Relaxed structures: Pm-3m HfRu(100) on Pmn21 AgCu2PS4(110)

6 cells of HfRu(100) on 1 of AgCu2PS4(110), with [010] along [001]; the film is strained by +1.7% and −4.5% in the plane and +0.7% along its normal. The learned potential PET-MAD placed the film on the substrate, for up to three pairs of terminations. DFT then relaxed up to 6 Å on each side of the interface, with the rest of the substrate held and the rest of the film rigid, and the same atoms of each slab alone.

The interface (8 Ag, 16 Cu, 24 Hf, 8 P, 24 Ru and 32 S atoms), relaxed in r2SCAN+rVV10:
112
Lattice="6.148 0 0 0 9.8216 0 0 0 44.8" pbc="T T F"
S 2.648 6.418 6.877
Ag 0.354 7.017 7.441
S 5.189 9.098 7.402
Cu 3.116 8.344 7.896
S 2.347 3.348 8.076
S 5.186 5.13 8.537
P 3.1 5.214 8.482
Cu 0.279 3.312 8.835
S 1.942 0.061 8.922
P 6.033 9.668 9.176
S 5.209 1.685 9.636
Cu 2.92 1.926 9.759
S 2.335 5.95 10.292
Cu 0.048 6.166 10.305
S 5.602 8.347 10.731
Ag 3.074 8.387 10.748
S 2.51 2.636 11.841
Ag 0.032 2.696 11.768
Cu 3.105 4.79 12.128
S 5.362 5.067 12.169
Cu 0.031 9.174 12.767
S 2.288 9.268 13.031
P 3.05 1.341 13.367
S 5.108 1.209 13.527
S 2.034 5.891 13.804
P 6.124 5.759 13.964
S 5.362 7.653 14.3
Cu 3.105 7.747 14.563
S 2.288 2.033 15.161
Cu 0.031 2.31 15.203
S 5.585 4.487 15.509
Ag 3.087 4.423 15.587
Ag 0.013 8.529 16.563
S 2.511 8.465 16.641
Cu 3.105 0.82 16.947
S 5.362 1.097 16.989
Cu 0.031 5.205 17.587
S 2.288 5.298 17.85
P 3.05 7.192 18.186
S 5.108 7.061 18.346
S 2.034 1.922 18.623
P 6.124 1.79 18.784
S 5.362 3.684 19.119
Cu 3.105 3.778 19.383
S 2.288 7.885 19.981
Cu 0.006 8.088 20.044
S 5.545 0.501 20.266
Ag 2.993 0.513 20.55
S 2.683 4.434 21.461
Ag 0.14 4.72 21.595
Cu 2.978 6.699 21.889
S 5.255 7.104 21.937
Cu 0.337 0.941 22.305
S 2.498 1.222 22.936
P 6.146 8.664 23.013
S 5.366 2.823 23.105
P 3.24 3.259 23.14
S 1.838 7.699 23.667
Ag 2.814 5.471 24.632
Cu 2.767 9.349 24.833
S 5.675 5.63 25.179
Cu 5.668 2.553 25.318
S 5.603 9.014 25.343
S 2.535 2.538 26.006
Hf 1.139 7.373 26.448
Hf 1.024 0.706 26.796
Hf 4.136 0.78 26.83
Hf 4.246 7.34 26.765
Hf 1.018 4.336 26.863
Hf 4.147 4.272 26.86
Ru 5.678 2.507 28.41
Ru 2.605 9.027 28.403
Ru 2.58 2.5 28.489
Ru 2.607 5.786 28.464
Ru 5.68 5.824 28.543
Ru 5.674 9.043 28.456
Hf 1.072 7.426 30.047
Hf 1.054 0.858 30.058
Hf 4.131 0.856 30.067
Hf 4.132 4.149 30.092
Hf 1.055 4.153 30.089
Hf 4.145 7.42 30.081
Ru 2.597 2.5 31.667
Ru 5.67 2.498 31.664
Ru 2.597 5.786 31.691
Ru 5.674 5.78 31.707
Ru 2.596 9.058 31.677
Ru 5.675 9.053 31.686
Hf 1.059 0.869 33.331
Hf 4.133 0.869 33.331
Hf 1.059 4.143 33.331
Hf 4.133 4.143 33.331
Hf 1.059 7.417 33.331
Hf 4.133 7.417 33.331
Ru 2.597 2.505 34.88
Ru 5.671 2.505 34.88
Ru 2.597 5.779 34.88
Ru 5.671 5.779 34.88
Ru 2.597 9.053 34.88
Ru 5.671 9.053 34.88
Hf 1.061 0.865 36.599
Hf 4.135 0.865 36.599
Hf 1.061 4.139 36.599
Hf 4.135 4.139 36.599
Hf 1.061 7.412 36.599
Hf 4.135 7.412 36.599
Ru 2.596 2.501 37.937
Ru 5.67 2.501 37.937
Ru 2.596 5.775 37.937
Ru 5.67 5.775 37.937
Ru 2.596 9.049 37.937
Ru 5.67 9.049 37.937

The slab of Pmn21 AgCu2PS4(110) alone (8 Ag, 16 Cu, 8 P and 32 S atoms), relaxed in r2SCAN+rVV10:
64
Lattice="6.148 0 0 0 9.8216 0 0 0 32" pbc="T T F"
S 2.648 6.418 6.798
S 5.189 9.098 7.323
Ag 0.354 7.017 7.362
Cu 3.116 8.344 7.817
S 2.347 3.348 7.997
P 3.1 5.214 8.403
S 5.186 5.13 8.457
S 1.942 0.061 8.842
Cu 0.279 3.312 8.756
P 6.033 9.668 9.097
S 5.209 1.685 9.557
Cu 2.92 1.926 9.68
S 2.335 5.95 10.213
Cu 0.048 6.166 10.226
S 5.602 8.347 10.652
Ag 3.074 8.387 10.669
Ag 0.032 2.696 11.688
S 2.51 2.636 11.762
Cu 3.105 4.79 12.048
S 5.362 5.067 12.09
Cu 0.031 9.174 12.688
S 2.288 9.268 12.951
P 3.05 1.341 13.287
S 5.108 1.209 13.447
S 2.034 5.891 13.725
P 6.124 5.759 13.885
S 5.362 7.653 14.221
Cu 3.105 7.747 14.484
S 2.288 2.033 15.082
Cu 0.031 2.31 15.124
S 5.585 4.487 15.43
Ag 3.087 4.423 15.508
Ag 0.013 8.529 16.484
S 2.511 8.465 16.562
Cu 3.105 0.82 16.868
S 5.362 1.097 16.91
Cu 0.031 5.205 17.508
S 2.288 5.298 17.771
P 3.05 7.192 18.107
S 5.108 7.061 18.267
S 2.034 1.922 18.544
P 6.124 1.79 18.704
S 5.362 3.684 19.04
Cu 3.105 3.778 19.304
S 2.288 7.885 19.902
Cu 0.036 8.121 19.962
S 5.585 0.484 20.225
Ag 3.104 0.432 20.301
Ag 6.136 4.505 21.345
S 2.515 4.589 21.353
Cu 3.125 6.784 21.759
S 5.394 6.96 21.765
Cu 6.031 1.227 22.299
S 2.15 1.421 22.443
P 2.953 3.272 22.908
S 5.014 3.054 23.166
Cu 3.307 9.598 23.298
S 2.084 7.782 23.516
P 6.135 7.719 23.571
S 5.409 9.601 23.953
Cu 0.055 4.573 24.197
Ag 3.4 5.942 24.641
S 2.126 3.841 24.691
S 5.702 6.519 25.182

The strained slab of Pm-3m HfRu(100) alone (24 Hf and 24 Ru atoms), relaxed in r2SCAN+rVV10:
48
Lattice="6.148 0 0 0 9.8216 0 0 0 25.6" pbc="T T F"
Hf 1.034 0.876 7.33
Hf 4.108 0.878 7.332
Hf 1.036 4.15 7.33
Hf 4.111 4.152 7.332
Hf 1.036 7.424 7.33
Hf 4.11 7.426 7.332
Ru 2.573 2.514 8.841
Ru 5.647 2.514 8.841
Ru 2.574 5.788 8.841
Ru 5.648 5.788 8.841
Ru 2.573 9.062 8.841
Ru 5.647 9.062 8.841
Hf 1.036 0.876 10.548
Hf 4.11 0.878 10.549
Hf 1.037 4.149 10.548
Hf 4.111 4.152 10.549
Hf 1.036 7.423 10.548
Hf 4.111 7.426 10.549
Ru 2.573 2.514 12.132
Ru 5.647 2.514 12.132
Ru 2.573 5.788 12.132
Ru 5.647 5.788 12.132
Ru 2.573 9.062 12.132
Ru 5.647 9.062 12.132
Hf 1.036 0.877 13.793
Hf 4.11 0.877 13.793
Hf 1.036 4.151 13.793
Hf 4.11 4.151 13.793
Hf 1.036 7.425 13.793
Hf 4.11 7.425 13.793
Ru 2.574 2.513 15.342
Ru 5.648 2.513 15.342
Ru 2.574 5.787 15.342
Ru 5.648 5.787 15.342
Ru 2.574 9.06 15.342
Ru 5.648 9.06 15.342
Hf 1.038 0.873 17.062
Hf 4.112 0.873 17.062
Hf 1.038 4.147 17.062
Hf 4.112 4.147 17.062
Hf 1.038 7.42 17.062
Hf 4.112 7.42 17.062
Ru 2.573 2.509 18.4
Ru 5.647 2.509 18.4
Ru 2.573 5.783 18.4
Ru 5.647 5.783 18.4
Ru 2.573 9.057 18.4
Ru 5.647 9.057 18.4

The interface (8 Ag, 16 Cu, 24 Hf, 8 P, 24 Ru and 32 S atoms), relaxed in r2SCAN+rVV10:
112
Lattice="6.148 0 0 0 9.8216 0 0 0 44.8" pbc="T T F"
S 2.648 6.418 7.052
Ag 0.354 7.017 7.616
S 5.189 9.098 7.577
Cu 3.116 8.344 8.071
S 2.347 3.348 8.251
S 5.186 5.13 8.711
P 3.1 5.214 8.656
Cu 0.279 3.312 9.009
S 1.942 0.061 9.096
P 6.033 9.668 9.351
S 5.209 1.685 9.811
Cu 2.92 1.926 9.933
S 2.335 5.95 10.467
Cu 0.048 6.166 10.48
S 5.602 8.347 10.905
Ag 3.074 8.387 10.922
Ag 0.032 2.696 11.942
S 2.51 2.636 12.016
Cu 3.105 4.79 12.302
S 5.362 5.067 12.344
Cu 0.031 9.174 12.942
S 2.288 9.268 13.205
P 3.05 1.341 13.541
S 5.108 1.209 13.701
S 2.034 5.891 13.978
P 6.124 5.759 14.139
S 5.362 7.653 14.474
Cu 3.105 7.747 14.738
S 2.288 2.033 15.336
Cu 0.031 2.31 15.377
S 5.585 4.487 15.683
Ag 3.087 4.423 15.761
Ag 0.013 8.529 16.738
S 2.511 8.465 16.816
Cu 3.105 0.82 17.122
S 5.362 1.097 17.164
Cu 0.031 5.205 17.761
S 2.288 5.298 18.025
P 3.05 7.192 18.361
S 5.108 7.061 18.521
S 2.034 1.922 18.798
P 6.124 1.79 18.958
S 5.362 3.684 19.294
Cu 3.105 3.778 19.558
Ag 3.319 0.273 20.111
S 2.288 7.885 20.155
Cu 0.014 7.981 20.319
S 5.699 0.471 20.477
Ag 0.069 5.016 21.439
S 2.546 4.584 21.655
Cu 3.011 6.802 22.193
S 2.433 1.179 22.266
S 5.257 7.247 22.286
Cu 0.175 1.479 22.401
P 3.119 2.965 22.87
S 5.168 3.379 23.171
S 1.982 7.932 23.922
S 5.361 0.246 24.116
P 5.95 8.047 24.178
Ag 3.733 5.675 24.672
S 2.331 2.727 24.805
Cu 0.144 2.448 24.912
Cu 3.53 9.101 25.122
S 0.65 5.598 25.523
Ru 5.391 7.408 26.294
Ru 2.132 7.355 26.358
Ru 5.279 0.717 26.506
Ru 2.219 1.053 26.531
Ru 5.238 4.212 26.549
Ru 2.204 4.103 26.587
Hf 0.664 9.04 27.896
Hf 3.703 9.026 27.923
Hf 3.741 2.441 28.016
Hf 0.61 2.474 27.997
Hf 3.694 5.795 27.957
Hf 0.619 5.771 28.105
Ru 2.175 7.404 29.636
Ru 5.239 7.409 29.637
Ru 2.17 0.833 29.658
Ru 5.246 0.827 29.656
Ru 2.169 4.137 29.675
Ru 5.235 4.128 29.671
Hf 0.631 2.483 31.242
Hf 3.703 2.482 31.247
Hf 3.703 5.764 31.231
Hf 0.632 9.033 31.223
Hf 3.705 9.034 31.23
Hf 0.63 5.763 31.267
Ru 2.167 0.849 32.876
Ru 5.241 0.849 32.876
Ru 2.167 4.123 32.876
Ru 5.241 4.123 32.876
Ru 2.167 7.397 32.876
Ru 5.241 7.397 32.876
Hf 0.633 2.486 34.491
Hf 3.707 2.486 34.491
Hf 0.633 5.759 34.491
Hf 3.707 5.759 34.491
Hf 0.633 9.033 34.491
Hf 3.707 9.033 34.491
Ru 2.168 0.848 36.179
Ru 5.242 0.848 36.179
Ru 2.168 4.122 36.179
Ru 5.242 4.122 36.179
Ru 2.168 7.396 36.179
Ru 5.242 7.396 36.179
Hf 0.633 2.488 37.758
Hf 3.707 2.488 37.758
Hf 0.633 5.762 37.758
Hf 3.707 5.762 37.758
Hf 0.633 9.036 37.758
Hf 3.707 9.036 37.758

The strained slab of Pm-3m HfRu(100) alone (24 Hf and 24 Ru atoms), relaxed in r2SCAN+rVV10:
48
Lattice="6.148 0 0 0 9.8216 0 0 0 25.6" pbc="T T F"
Ru 2.144 0.855 7.235
Ru 5.218 0.855 7.235
Ru 2.145 4.128 7.235
Ru 5.218 4.128 7.235
Ru 2.145 7.402 7.234
Ru 5.218 7.402 7.235
Hf 0.608 2.492 8.583
Hf 3.682 2.491 8.584
Hf 0.608 5.765 8.582
Hf 3.682 5.765 8.583
Hf 0.608 9.039 8.582
Hf 3.682 9.039 8.583
Ru 2.144 0.855 10.295
Ru 5.218 0.855 10.295
Ru 2.144 4.129 10.295
Ru 5.218 4.129 10.295
Ru 2.144 7.403 10.295
Ru 5.218 7.403 10.295
Hf 0.607 2.493 11.842
Hf 3.681 2.493 11.842
Hf 0.607 5.767 11.841
Hf 3.681 5.766 11.842
Hf 0.607 9.04 11.841
Hf 3.681 9.04 11.842
Ru 2.144 0.856 13.491
Ru 5.218 0.856 13.491
Ru 2.144 4.13 13.491
Ru 5.218 4.13 13.491
Ru 2.144 7.404 13.491
Ru 5.218 7.404 13.491
Hf 0.609 2.493 15.106
Hf 3.683 2.493 15.106
Hf 0.609 5.766 15.106
Hf 3.683 5.766 15.106
Hf 0.609 9.04 15.106
Hf 3.683 9.04 15.106
Ru 2.144 0.855 16.794
Ru 5.218 0.855 16.794
Ru 2.144 4.129 16.794
Ru 5.218 4.129 16.794
Ru 2.144 7.403 16.794
Ru 5.218 7.403 16.794
Hf 0.609 2.495 18.372
Hf 3.683 2.495 18.372
Hf 0.609 5.769 18.372
Hf 3.683 5.769 18.372
Hf 0.609 9.043 18.372
Hf 3.683 9.043 18.372
